Relaxed surfaces of BaTe4La3Ac2Sb2 (P4/mmm)

Miller indices refer to the conventional cell with roughly a = 4.7 Å, c = 19.9 Å. A slab's termination, or an adsorbate's site, needn't be the most stable one. Unless it was free, the lattice is the bulk crystal's, which may come from another functional.

A (001) slab with BaTe beyond the crystal's formula (Ac2Ba2La3Sb2Te5), relaxed in r2SCAN+rVV10:
14
Lattice="4.7023 0 0 0 4.7023 0 0 0 35.7106" pbc="T T F"
Ba 0 0 7.876
Te 2.351 2.351 7.954
Te 0 0 11.218
La 2.351 2.351 11.337
Ac 0 0 14.544
Sb 2.351 2.351 14.58
Te 0 0 17.855
La 2.351 2.351 17.855
Sb 2.351 2.351 21.131
Ac 0 0 21.166
La 2.351 2.351 24.373
Te 0 0 24.493
Ba 0 0 27.834
Te 2.351 2.351 27.756

A (001) slab with LaTe beyond the crystal's formula (Ac2BaLa4Sb2Te5), relaxed in r2SCAN+rVV10:
14
Lattice="4.7023 0 0 0 4.7023 0 0 0 35.7106" pbc="T T F"
Te 0 0 7.723
La 2.351 2.351 8.152
Ac 0 0 11.146
Sb 2.351 2.351 11.256
La 2.351 2.351 14.436
Te 0 0 14.486
Ba 0 0 17.855
Te 2.351 2.351 17.855
Te 0 0 21.225
La 2.351 2.351 21.275
Sb 2.351 2.351 24.455
Ac 0 0 24.564
La 2.351 2.351 27.558
Te 0 0 27.988

A (001) slab with BaLa2Te3 beyond the crystal's formula (Ac2Ba2La5Sb2Te7), relaxed in r2SCAN+rVV10:
18
Lattice="4.7023 0 0 0 4.7023 0 0 0 42.533" pbc="T T F"
Te 0 0 7.794
La 2.351 2.351 8.229
Ba 0 0 11.261
Te 2.351 2.351 11.401
Te 0 0 14.655
La 2.351 2.351 14.721
Ac 0 0 17.967
Sb 2.351 2.351 17.972
Te 0 0 21.266
La 2.351 2.351 21.266
Ac 0 0 24.566
Sb 2.351 2.351 24.561
La 2.351 2.351 27.812
Te 0 0 27.878
Te 2.351 2.351 31.131
Ba 0 0 31.272
La 2.351 2.351 34.303
Te 0 0 34.739
